Relaxed point defects in Mg2ZnAgGaTe5 (C2221)

Each is one defect in a periodic cell, named by the atoms that it adds and removes. Nearby atoms may have rearranged, and its site needn't be the most stable one. Unless it was free, the lattice is the bulk crystal's, which may come from another functional.

Hf in place of one Ga atom (Ag8Ga7HfMg16Te40Zn8, charge +1), loosely relaxed in r2SCAN+rVV10:
80
Lattice="0 0 -12.728 0 12.6367 -6.364 15.4194 3.1592 -6.364" pbc="T T T"
Ag 10.854 12.694 -22.231
Te 12.36 11.057 -20.59
Te 9.317 14.317 -20.608
Zn 13.871 6.318 -19.095
Ga 10.875 9.481 -19.102
Mg 7.734 12.641 -19.077
Zn 13.872 12.64 -19.106
Mg 1.525 12.652 -19.076
Te 9.316 4.633 -17.581
Te 12.361 7.906 -17.608
Te 9.333 10.951 -17.57
Te 12.376 14.222 -17.61
Te 6.055 7.785 -17.468
Te 3.061 11.058 -17.397
Ag 10.859 6.263 -15.968
Mg 7.602 9.496 -15.983
Mg 13.957 9.465 -15.954
Ag 10.774 12.682 -15.968
Mg 7.672 3.156 -15.912
Mg 13.93 3.161 -15.913
Ga 4.53 6.316 -15.915
Zn 1.56 9.478 -15.905
Ga 4.539 12.642 -15.912
Te 3.061 1.583 -14.409
Te 6.065 4.817 -14.4
Te 3.061 7.897 -14.417
Te 6.086 11.152 -14.384
Te 0.015 4.589 -14.31
Te 9.266 7.93 -14.341
Te 0.004 10.911 -14.325
Te 12.42 11.134 -14.268
Te 9.339 14.312 -14.251
Te 12.358 4.728 -14.228
Zn 13.946 6.231 -12.767
Ga 10.877 3.149 -12.733
Ag 4.602 3.157 -12.72
Mg 1.525 6.317 -12.726
Mg 7.683 6.261 -12.715
Ag 4.601 9.48 -12.735
Hf 10.858 9.487 -12.731
Mg 1.526 12.618 -12.733
Mg 7.678 12.698 -12.745
Zn 13.938 12.728 -12.698
Te 9.337 4.637 -11.214
Te 12.429 7.831 -11.201
Te 0.014 8.053 -11.153
Te 12.357 14.233 -11.236
Te 6.085 1.488 -11.065
Te 0.001 1.733 -11.135
Te 6.082 7.805 -11.08
Te 9.261 11.027 -11.124
Te 3.062 4.735 -11.035
Te 3.068 11.05 -11.036
Zn 1.563 3.149 -9.542
Mg 7.68 3.157 -9.546
Mg 13.917 3.16 -9.545
Ga 4.543 6.31 -9.548
Ag 10.773 6.286 -9.522
Zn 1.566 9.467 -9.546
Mg 7.603 9.457 -9.482
Mg 13.96 9.496 -9.507
Ga 4.529 12.641 -9.545
Te 3.065 7.89 -8.056
Te 3.063 1.577 -8.045
Te 0.008 4.598 -7.953
Te 6.093 4.835 -8.028
Te 0.036 10.939 -7.966
Te 6.066 11.177 -7.998
Te 12.368 4.743 -7.862
Te 9.333 8.001 -7.895
Ag 4.601 3.176 -6.377
Ga 10.876 3.173 -6.376
Mg 1.523 6.322 -6.362
Mg 7.736 6.319 -6.376
Ag 4.586 9.486 -6.372
Te 0.034 1.701 -4.762
Te 0.005 8.047 -4.779
Te 6.057 1.505 -4.7
Te 3.056 4.739 -4.678
Zn 1.569 3.16 -3.175

Hf in place of one Ga atom (Ag8Ga7HfMg16Te40Zn8, charge -1, atomic moments summing to 1.2 μB), loosely relaxed in r2SCAN+rVV10:
80
Lattice="0 0 -12.728 0 12.6367 -6.364 15.4194 3.1592 -6.364" pbc="T T T"
Ag 10.824 12.644 -22.263
Te 12.374 11.057 -20.6
Te 9.32 14.305 -20.637
Zn 13.866 6.329 -19.075
Ga 10.857 9.483 -19.1
Mg 7.745 12.644 -19.086
Zn 13.866 12.641 -19.106
Mg 1.534 12.659 -19.079
Te 9.329 4.647 -17.557
Te 12.36 7.904 -17.588
Te 12.365 14.225 -17.616
Te 6.052 7.793 -17.481
Te 9.321 10.975 -17.547
Te 3.053 11.057 -17.404
Mg 7.623 9.472 -15.961
Mg 7.669 3.153 -15.922
Mg 13.911 3.156 -15.912
Ga 4.527 6.321 -15.921
Ag 10.828 6.302 -15.916
Zn 1.552 9.482 -15.909
Mg 13.951 9.478 -15.942
Ga 4.542 12.655 -15.912
Ag 10.799 12.674 -15.939
Te 3.075 1.587 -14.403
Te 6.063 4.814 -14.407
Te 3.06 7.909 -14.412
Te 6.102 11.166 -14.393
Te 0.019 4.587 -14.304
Te 15.417 7.746 -14.316
Te 9.206 7.921 -14.322
Te 0.006 10.922 -14.321
Te 12.497 11.177 -14.298
Te 12.376 4.739 -14.238
Te 9.334 14.308 -14.25
Ag 4.632 9.484 -12.756
Hf 10.889 9.5 -12.751
Ag 4.615 3.162 -12.716
Ga 10.863 3.169 -12.747
Zn 13.934 6.235 -12.715
Mg 1.532 6.311 -12.731
Mg 7.689 6.272 -12.729
Mg 1.549 12.605 -12.728
Mg 7.691 12.685 -12.718
Zn 13.944 12.726 -12.74
Te 9.335 4.663 -11.198
Te 12.468 7.8 -11.191
Te 0.023 8.047 -11.168
Te 12.367 14.213 -11.227
Te 6.106 1.504 -11.074
Te 0.001 1.722 -11.131
Te 6.071 7.801 -11.087
Te 9.207 11.028 -11.138
Te 15.416 11.217 -11.13
Te 3.053 4.718 -11.046
Te 3.085 11.024 -11.045
Mg 13.907 3.157 -9.555
Zn 1.55 3.16 -9.542
Mg 7.7 3.166 -9.546
Ga 4.538 6.308 -9.546
Ag 10.815 6.285 -9.512
Zn 1.56 9.464 -9.549
Mg 7.618 9.466 -9.515
Mg 13.936 9.466 -9.528
Ga 4.532 12.632 -9.546
Te 3.044 1.593 -8.04
Te 6.097 4.82 -8.015
Te 3.04 7.889 -8.042
Te 0.058 10.971 -7.98
Te 6.065 11.165 -7.994
Te 9.317 7.982 -7.914
Te 12.383 4.731 -7.844
Ag 4.568 3.188 -6.375
Ga 10.875 3.16 -6.356
Mg 1.486 6.326 -6.361
Mg 7.744 6.311 -6.372
Ag 4.564 9.485 -6.379
Te 0.06 1.666 -4.759
Te 6.037 1.515 -4.71
Te 3.03 4.746 -4.681
Zn 1.564 3.146 -3.171

Hf in place of one Ga atom (Ag8Ga7HfMg16Te40Zn8, atomic moments summing to 0.6 μB), loosely relaxed in r2SCAN+rVV10:
80
Lattice="0 0 -12.728 0 12.6367 -6.364 15.4194 3.1592 -6.364" pbc="T T T"
Ag 10.83 12.675 -22.252
Te 12.362 11.058 -20.597
Te 9.325 14.325 -20.612
Zn 13.865 6.326 -19.096
Ga 10.881 9.481 -19.102
Mg 7.751 12.638 -19.083
Zn 13.869 12.638 -19.104
Mg 1.53 12.663 -19.076
Te 9.325 4.628 -17.581
Te 12.362 7.907 -17.599
Te 9.339 10.951 -17.565
Te 12.371 14.228 -17.615
Te 15.417 4.892 -17.5
Te 6.048 7.792 -17.477
Te 3.058 11.062 -17.393
Mg 7.636 9.461 -15.962
Mg 7.672 3.155 -15.918
Mg 13.92 3.161 -15.911
Ga 4.532 6.313 -15.924
Ag 10.832 6.284 -15.949
Zn 1.561 9.466 -15.902
Mg 13.944 9.486 -15.935
Ga 4.552 12.637 -15.914
Ag 10.8 12.671 -15.949
Te 3.07 1.582 -14.408
Te 6.044 4.797 -14.408
Te 3.075 7.896 -14.414
Te 6.101 11.156 -14.398
Te 0.024 4.588 -14.306
Te 9.21 7.889 -14.323
Te 0.008 10.911 -14.324
Te 12.468 11.163 -14.275
Te 12.369 4.741 -14.233
Te 9.338 14.308 -14.249
Ag 4.604 3.146 -12.706
Ga 10.884 3.168 -12.742
Mg 7.676 6.246 -12.732
Zn 13.943 6.238 -12.72
Mg 1.531 6.317 -12.727
Ag 4.644 9.468 -12.742
Hf 10.864 9.482 -12.734
Mg 1.551 12.601 -12.736
Mg 7.674 12.701 -12.723
Zn 13.945 12.712 -12.737
Te 9.337 4.636 -11.21
Te 12.469 7.801 -11.195
Te 0.022 8.051 -11.159
Te 12.372 14.221 -11.234
Te 6.101 1.486 -11.065
Te 6.096 7.794 -11.064
Te 9.205 11.058 -11.13
Te 3.068 4.736 -11.033
Te 3.097 11.033 -11.043
Mg 13.923 3.159 -9.55
Zn 1.567 9.476 -9.553
Zn 1.555 3.158 -9.545
Mg 7.694 3.158 -9.54
Ga 4.548 6.314 -9.545
Ag 10.8 6.288 -9.53
Mg 7.633 9.481 -9.496
Mg 13.942 9.469 -9.526
Ga 4.537 12.641 -9.545
Te 3.065 1.575 -8.059
Te 3.053 7.886 -8.057
Te 0.002 4.586 -7.959
Te 6.099 4.837 -8.023
Te 0.06 10.962 -7.97
Te 6.065 11.174 -7.993
Te 12.37 4.733 -7.857
Te 9.342 7.996 -7.897
Ag 4.578 3.195 -6.387
Ga 10.885 3.156 -6.368
Mg 1.492 6.323 -6.368
Mg 7.746 6.324 -6.368
Ag 4.571 9.489 -6.378
Te 0.066 1.669 -4.766
Te 0.005 8.051 -4.768
Te 6.034 1.527 -4.706
Te 3.036 4.749 -4.68
Zn 1.566 3.148 -3.174

Hf in place of one Ga atom (Ag8Ga7HfMg16Te40Zn8, charge +1), relaxed in HSE06:
80
Lattice="0 0 -12.728 0 12.6367 -6.364 15.4194 3.1592 -6.364" pbc="T T T"
Ag 10.843 12.688 -22.234
Te 12.353 11.044 -20.591
Te 9.311 14.321 -20.602
Zn 13.87 6.317 -19.093
Ga 10.867 9.476 -19.099
Mg 7.731 12.643 -19.077
Zn 13.87 12.637 -19.103
Mg 1.524 12.653 -19.078
Te 9.31 4.628 -17.588
Te 12.354 7.912 -17.603
Te 9.324 10.946 -17.578
Te 12.368 14.228 -17.604
Te 6.068 7.786 -17.46
Te 3.067 11.072 -17.398
Ag 10.845 6.263 -15.966
Mg 7.609 9.497 -15.98
Mg 13.954 9.463 -15.956
Ag 10.762 12.675 -15.965
Mg 7.676 3.157 -15.912
Mg 13.929 3.16 -15.914
Ga 4.539 6.319 -15.916
Zn 1.568 9.482 -15.905
Ga 4.549 12.645 -15.911
Te 3.066 1.575 -14.41
Te 6.075 4.823 -14.407
Te 3.067 7.887 -14.416
Te 6.095 11.155 -14.392
Te 0.014 4.598 -14.31
Te 9.263 7.945 -14.319
Te 0.002 10.92 -14.324
Te 12.407 11.107 -14.259
Te 12.351 4.718 -14.23
Te 9.331 14.311 -14.245
Zn 13.939 6.232 -12.771
Ga 10.869 3.148 -12.729
Ag 4.613 3.159 -12.722
Mg 1.523 6.317 -12.725
Mg 7.679 6.263 -12.713
Ag 4.613 9.481 -12.736
Hf 10.849 9.48 -12.73
Mg 1.527 12.618 -12.732
Mg 7.673 12.698 -12.746
Zn 13.937 12.723 -12.697
Te 9.329 4.637 -11.22
Te 12.416 7.853 -11.208
Te 12.351 14.238 -11.236
Te 6.096 1.488 -11.059
Te 0.003 1.725 -11.132
Te 6.092 7.804 -11.07
Te 0.014 8.044 -11.149
Te 9.256 11.01 -11.147
Te 3.069 4.748 -11.039
Te 3.077 11.063 -11.038
Zn 1.571 3.156 -9.544
Mg 7.685 3.159 -9.546
Mg 13.916 3.16 -9.547
Ga 4.552 6.313 -9.548
Ag 10.765 6.285 -9.519
Zn 1.575 9.472 -9.549
Mg 7.608 9.458 -9.48
Mg 13.959 9.497 -9.507
Ga 4.539 12.645 -9.544
Te 3.067 7.88 -8.056
Te 3.068 1.567 -8.046
Te 0.004 4.607 -7.956
Te 6.102 4.839 -8.037
Te 0.034 10.945 -7.966
Te 6.074 11.18 -8.003
Te 12.363 4.731 -7.862
Te 9.324 8.001 -7.89
Ag 4.607 3.18 -6.38
Ga 10.869 3.169 -6.375
Mg 1.518 6.32 -6.365
Mg 7.732 6.317 -6.375
Ag 4.592 9.486 -6.373
Te 0.031 1.695 -4.764
Te 0.007 8.038 -4.777
Te 6.066 1.507 -4.695
Te 3.059 4.752 -4.68
Zn 1.573 3.164 -3.178

Hf in place of one Ga atom (Ag8Ga7HfMg16Te40Zn8, atomic moments summing to 0.6 μB), relaxed in HSE06:
80
Lattice="0 0 -12.728 0 12.6367 -6.364 15.4194 3.1592 -6.364" pbc="T T T"
Ag 10.819 12.66 -22.262
Te 12.356 11.041 -20.6
Te 9.322 14.321 -20.608
Zn 13.861 6.322 -19.093
Ga 10.872 9.475 -19.099
Mg 7.747 12.639 -19.081
Zn 13.864 12.634 -19.106
Mg 1.528 12.663 -19.076
Te 9.321 4.627 -17.585
Te 12.356 7.914 -17.594
Te 9.329 10.944 -17.574
Te 12.364 14.232 -17.609
Te 15.418 4.883 -17.496
Te 6.056 7.791 -17.474
Te 3.061 11.078 -17.394
Mg 7.64 9.456 -15.963
Mg 7.68 3.155 -15.916
Mg 13.918 3.16 -15.911
Ga 4.54 6.315 -15.927
Ag 10.815 6.293 -15.936
Zn 1.568 9.473 -15.902
Mg 13.947 9.489 -15.939
Ga 4.563 12.639 -15.914
Ag 10.793 12.652 -15.943
Te 3.072 1.573 -14.41
Te 6.054 4.803 -14.416
Te 3.084 7.889 -14.414
Te 6.113 11.159 -14.407
Te 0.026 4.596 -14.299
Te 9.206 7.914 -14.303
Te 0.007 10.92 -14.323
Te 12.455 11.125 -14.27
Te 12.362 4.731 -14.229
Te 9.333 14.304 -14.244
Ag 4.613 3.147 -12.71
Ga 10.875 3.163 -12.737
Mg 1.536 6.318 -12.728
Mg 7.675 6.253 -12.734
Zn 13.927 6.253 -12.719
Ag 4.658 9.469 -12.742
Hf 10.856 9.478 -12.732
Mg 1.551 12.602 -12.736
Mg 7.675 12.696 -12.721
Zn 13.928 12.7 -12.743
Te 9.33 4.638 -11.217
Te 12.457 7.833 -11.194
Te 0.026 8.044 -11.162
Te 9.206 11.033 -11.152
Te 12.366 14.227 -11.234
Te 6.111 1.487 -11.058
Te 6.107 7.792 -11.054
Te 3.075 4.748 -11.034
Te 3.105 11.05 -11.046
Mg 13.925 3.157 -9.55
Zn 1.576 9.48 -9.56
Zn 1.562 3.161 -9.546
Mg 7.702 3.159 -9.54
Ga 4.557 6.318 -9.543
Ag 10.793 6.297 -9.536
Mg 7.638 9.489 -9.496
Mg 13.949 9.467 -9.525
Ga 4.55 12.645 -9.543
Te 3.07 1.564 -8.059
Te 3.053 7.875 -8.058
Te 0 4.594 -7.962
Te 6.108 4.838 -8.031
Te 0.058 10.96 -7.967
Te 6.07 11.178 -7.993
Te 12.364 4.72 -7.86
Te 9.33 7.999 -7.891
Ag 4.583 3.197 -6.388
Ga 10.876 3.152 -6.367
Mg 1.487 6.323 -6.369
Mg 7.743 6.322 -6.368
Ag 4.571 9.489 -6.379
Te 0.059 1.669 -4.771
Te 0.005 8.049 -4.768
Te 6.045 1.529 -4.701
Te 3.037 4.761 -4.683
Zn 1.569 3.154 -3.176

Hf in place of one Ga atom (Ag8Ga7HfMg16Te40Zn8, charge -1, atomic moments summing to 1.2 μB), relaxed in HSE06:
80
Lattice="0 0 -12.728 0 12.6367 -6.364 15.4194 3.1592 -6.364" pbc="T T T"
Ag 10.809 12.624 -22.277
Te 12.371 11.043 -20.608
Te 9.314 14.302 -20.639
Zn 13.861 6.323 -19.073
Ga 10.851 9.477 -19.097
Mg 7.742 12.648 -19.084
Zn 13.858 12.638 -19.11
Mg 1.531 12.657 -19.083
Te 9.322 4.644 -17.566
Te 12.361 7.907 -17.579
Te 9.306 10.969 -17.553
Te 12.361 14.23 -17.608
Te 6.056 7.793 -17.479
Te 3.059 11.08 -17.397
Mg 7.63 9.467 -15.956
Mg 7.676 3.154 -15.922
Mg 13.906 3.157 -15.91
Ga 4.544 6.323 -15.923
Ag 10.807 6.314 -15.905
Zn 1.559 9.484 -15.91
Mg 13.956 9.481 -15.946
Ga 4.559 12.659 -15.908
Ag 10.794 12.654 -15.929
Te 3.079 1.573 -14.412
Te 6.067 4.814 -14.413
Te 3.072 7.893 -14.419
Te 6.11 11.169 -14.401
Te 0.023 4.594 -14.295
Te 9.203 7.947 -14.295
Te 0.008 10.932 -14.321
Te 12.485 11.136 -14.29
Te 12.366 4.736 -14.232
Te 9.332 14.307 -14.241
Ag 4.645 9.486 -12.758
Ag 4.617 3.161 -12.719
Ga 10.856 3.161 -12.747
Mg 1.536 6.311 -12.731
Mg 7.686 6.279 -12.731
Zn 13.92 6.254 -12.714
Hf 10.888 9.491 -12.744
Mg 1.546 12.608 -12.728
Mg 7.69 12.681 -12.716
Zn 13.93 12.708 -12.746
Te 9.331 4.662 -11.21
Te 12.462 7.831 -11.185
Te 0.028 8.042 -11.174
Te 9.204 11.001 -11.163
Te 12.361 14.215 -11.228
Te 6.113 1.508 -11.068
Te 0 1.706 -11.133
Te 6.078 7.8 -11.078
Te 3.058 4.732 -11.038
Te 3.097 11.046 -11.042
Mg 13.911 3.156 -9.554
Zn 1.567 9.471 -9.555
Zn 1.546 3.159 -9.543
Mg 7.711 3.167 -9.546
Ga 4.551 6.311 -9.543
Ag 10.809 6.295 -9.52
Mg 7.621 9.472 -9.516
Mg 13.946 9.466 -9.525
Ga 4.553 12.639 -9.545
Te 3.049 1.58 -8.045
Te 0 4.596 -7.953
Te 6.106 4.82 -8.023
Te 3.036 7.873 -8.048
Te 0.055 10.969 -7.977
Te 6.069 11.168 -7.994
Te 9.304 7.984 -7.911
Te 12.375 4.719 -7.849
Ag 4.571 3.196 -6.378
Ga 10.87 3.157 -6.354
Mg 1.477 6.327 -6.359
Mg 7.74 6.311 -6.375
Ag 4.56 9.485 -6.38
Te 0.054 1.67 -4.764
Te -0.002 8.053 -4.764
Te 6.044 1.522 -4.709
Te 3.035 4.767 -4.674
Zn 1.566 3.153 -3.171
